Relaxed surfaces of Zn2GaO2N (Cmc21)

Miller indices refer to the conventional cell with roughly a = 3.2 Å, b = 16.7 Å, c = 5.2 Å. A slab's termination, or an adsorbate's site, needn't be the most stable one. Unless it was free, the lattice is the bulk crystal's, which may come from another functional.

A (010) slab (4 Ga, 4 N, 8 O and 8 Zn atoms), relaxed in r2SCAN+rVV10:
24
Lattice="3.2001 0 0 0 5.2013 0 0 0 28.8728" pbc="T T F"
O 0 3.175 6.99
Zn 0 4.986 7.312
Zn 1.6 2.632 7.923
O 1.6 0.613 8.014
Ga 1.6 0.026 9.897
N 1.6 3.317 9.854
N 0 0.724 10.67
Ga 0 2.644 10.655
Zn 0 0.033 12.53
O 0 3.215 12.51
O 1.6 0.607 13.541
Zn 1.6 2.582 13.488
O 1.6 3.207 15.332
Zn 1.6 5.183 15.385
Zn 0 2.634 16.342
O 0 0.614 16.362
Ga 0 0.043 18.217
N 0 3.325 18.203
N 1.6 0.716 19.019
Ga 1.6 2.626 18.976
O 1.6 3.213 20.859
Zn 1.6 0.032 20.95
Zn 0 2.385 21.561
O 0 0.574 21.883

A (130) slab (8 Ga, 8 N, 16 O and 16 Zn atoms), relaxed in r2SCAN+rVV10:
48
Lattice="5.2013 0 0 0 9.6477 0 0 0 23.2581" pbc="T T F"
O 0.573 0.027 7.045
N 0.694 6.37 6.962
O 0.621 3.268 7.081
Zn 2.48 3.278 7.33
Ga 2.452 6.378 7.314
Zn 2.393 9.638 7.33
Zn 0.028 7.983 7.742
Zn 5.175 1.636 7.842
O 3.205 1.598 7.928
Ga 0.057 4.863 7.882
O 3.222 7.989 7.892
N 3.345 4.877 7.987
N 0.727 4.772 9.742
O 0.619 1.674 9.805
Ga 2.636 4.789 9.823
Zn 2.56 8.038 9.848
O 0.606 8.07 9.771
Zn 2.627 1.674 9.875
Zn 0.054 6.393 10.629
Zn 5.193 0.02 10.661
Ga 0.054 3.27 10.704
O 3.225 6.391 10.689
O 3.215 9.639 10.701
N 3.338 3.284 10.753
N 0.737 3.179 12.505
O 0.624 0.072 12.569
Zn 2.655 0.071 12.629
Ga 2.655 3.194 12.554
Zn 2.593 6.443 12.597
O 0.614 6.472 12.557
Ga 0.036 1.674 13.435
Zn 0.026 4.789 13.383
Zn 5.161 8.073 13.41
N 3.328 1.692 13.516
O 3.22 4.789 13.453
O 3.207 8.041 13.487
N 0.744 1.586 15.271
O 0.604 4.866 15.33
Ga 2.657 1.601 15.376
Zn 2.575 4.828 15.416
O 0.621 8.122 15.366
Zn 2.629 8.128 15.516
Ga 5.053 0.086 15.944
Zn 5.08 3.186 15.928
Zn 4.993 6.473 15.928
O 3.221 3.196 16.177
O 3.174 6.436 16.213
N 3.294 0.093 16.296

A (190) slab (14 Ga, 14 N, 28 O and 28 Zn atoms), relaxed in r2SCAN+rVV10:
84
Lattice="5.2013 0 0 0 16.6557 0 0 0 23.7042" pbc="T T F"
N 0.714 12.038 6.949
O 0.608 0.991 7.042
O 3.189 4.553 6.978
O 3.203 15.704 6.985
O 0.642 6.484 7.115
N 3.357 10.189 7.116
Zn 2.443 0.744 7.246
Zn 5.016 4.796 7.228
Ga 2.485 11.796 7.231
Zn 5.027 15.955 7.241
Zn 2.523 6.296 7.3
Ga 5.167 10.385 7.3
Zn 0.026 12.983 8.506
O 3.209 1.841 8.635
Zn 5.179 1.9 8.618
Ga 0.045 7.425 8.644
N 0.733 9.209 8.583
Ga 2.646 9.184 8.558
O 3.214 12.932 8.569
Zn 2.568 14.798 8.573
Zn 2.634 3.725 8.665
O 0.612 3.761 8.694
N 3.329 7.409 8.689
O 0.598 14.855 8.65
N 0.719 6.468 10.195
Ga 2.636 6.46 10.228
O 3.211 10.133 10.189
Zn 0.036 10.159 10.204
Zn 2.574 12.015 10.244
O 0.598 12.065 10.24
O 3.196 15.713 10.213
O 0.608 0.979 10.297
Zn 2.634 0.957 10.321
Ga 0.037 4.676 10.306
N 3.319 4.667 10.302
Zn 5.169 15.758 10.273
N 0.723 3.686 11.792
Ga 2.64 3.691 11.809
Zn 0.04 7.396 11.801
O 3.215 7.393 11.802
O 3.207 12.948 11.821
Zn 5.186 12.968 11.847
Ga 0.039 1.898 11.896
N 3.324 1.902 11.912
O 0.606 9.296 11.883
Zn 2.586 9.276 11.857
Zn 2.641 14.848 11.903
O 0.615 14.851 11.902
N 0.718 0.922 13.402
Ga 2.638 0.912 13.398
Zn 0.033 4.631 13.384
O 3.209 4.609 13.407
Zn 2.569 6.486 13.432
O 0.595 6.531 13.491
O 3.199 10.179 13.464
Zn 5.174 10.229 13.46
O 0.61 12.111 13.515
Zn 2.636 12.085 13.5
Ga 0.036 15.785 13.477
N 3.319 15.776 13.509
O 3.213 1.828 15.01
Zn 0.034 1.864 15.04
N 0.728 14.835 15.015
O 0.609 3.747 15.069
Zn 2.579 3.688 15.086
O 3.199 7.389 15.054
Zn 5.169 7.446 15.132
O 0.614 9.312 15.136
N 3.333 13.035 15.122
Ga 0.046 13.06 15.146
Ga 2.646 14.819 15.06
Zn 2.627 9.261 15.198
Ga 2.567 11.859 16.405
Zn 5.124 15.948 16.404
Zn 2.415 0.792 16.476
Zn 5.044 4.844 16.458
Zn 2.426 6.289 16.464
Ga 5.086 10.448 16.473
N 0.756 12.055 16.588
O 3.243 15.76 16.589
O 0.589 1.035 16.726
O 3.209 4.597 16.662
O 0.602 6.54 16.719
N 3.315 10.206 16.756

A (150) slab (10 Ga, 10 N, 20 O and 20 Zn atoms), relaxed in r2SCAN+rVV10:
60
Lattice="5.2013 0 0 0 11.5776 0 0 0 25.1567" pbc="T T F"
O 0.632 0.814 7.001
Zn 2.506 0.7 7.235
O 3.185 10.521 7.419
N 0.7 3.889 7.638
Zn 5.015 10.809 7.597
Ga 2.462 3.796 7.97
Ga 0.058 2.206 8.154
N 3.339 2.166 8.241
O 0.588 7.103 8.508
Zn 0.038 5.283 8.771
Zn 2.416 6.991 8.766
O 3.225 5.236 8.912
O 0.609 10.209 9.286
Zn 2.624 10.182 9.261
O 3.21 8.371 9.79
Zn 5.176 8.392 9.755
N 0.719 1.664 9.942
Ga 2.634 1.655 10.011
N 3.326 11.544 10.557
Ga 0.043 11.56 10.554
Zn 2.565 4.835 10.832
O 0.605 4.888 10.772
Zn 0.055 3.044 11.186
O 3.22 3.019 11.233
O 0.616 8.026 11.623
Zn 2.632 8.018 11.662
O 3.21 6.168 12.074
Zn 5.19 6.2 12.054
N 0.729 11.043 12.262
Ga 2.642 11.056 12.281
Ga 0.041 9.367 12.876
N 3.33 9.38 12.894
Zn 2.59 2.646 13.103
O 0.609 2.677 13.083
Zn 0.031 0.827 13.495
O 3.217 0.819 13.533
O 0.619 5.827 13.924
Zn 2.656 5.802 13.971
Zn 5.166 4.01 14.325
O 3.206 3.957 14.384
N 0.725 8.879 14.6
Ga 2.644 8.863 14.603
Ga 0.034 7.19 15.146
N 3.32 7.182 15.214
O 0.609 0.474 15.366
Zn 2.575 0.453 15.402
Zn 0.023 10.241 15.895
O 3.209 10.214 15.871
O 0.625 3.609 16.245
Zn 5.017 1.854 16.391
Zn 2.639 3.562 16.385
O 3.189 1.742 16.649
N 0.739 6.68 16.915
Ga 2.659 6.64 17.002
Ga 5.063 5.049 17.187
N 3.301 4.956 17.519
Zn 2.415 9.614 17.56
O 0.585 9.902 17.738
Zn 5.107 8.146 17.922
O 3.233 8.031 18.156

A (010) slab (6 Ga, 6 N, 12 O and 12 Zn atoms), relaxed in r2SCAN+rVV10 with the first 16 atoms held:
36
Lattice="3.2001 0 0 0 5.2013 0 0 0 37.2415" pbc="T T F"
O 1.6 0.583 13.534
Zn 1.6 2.561 13.495
O 1.6 3.184 15.339
Zn 1.6 5.162 15.378
O 0 0.593 16.363
Zn 0 2.618 16.364
Ga 0 0.018 18.209
N 0 3.301 18.221
N 1.6 0.7 19.02
Ga 1.6 2.618 19.032
Zn 1.6 0.018 20.878
O 1.6 3.194 20.879
O 0 0.583 21.903
Zn 0 2.561 21.864
O 0 3.184 23.707
Zn 0 5.162 23.747
O 0 3.153 6.991
Zn 0 4.964 7.311
Zn 1.6 2.611 7.925
O 1.6 0.591 8.012
Ga 1.6 0.003 9.895
N 1.6 3.295 9.857
N 0 0.702 10.667
Ga 0 2.622 10.658
Zn 0 0.008 12.526
O 0 3.191 12.514
O 1.6 0.59 24.728
Zn 1.6 2.609 24.716
Ga 1.6 0.021 26.583
N 1.6 3.303 26.574
Ga 0 2.604 27.346
N 0 0.694 27.385
O 0 3.191 29.23
Zn 0 0.01 29.317
Zn 1.6 2.363 29.93
O 1.6 0.552 30.25
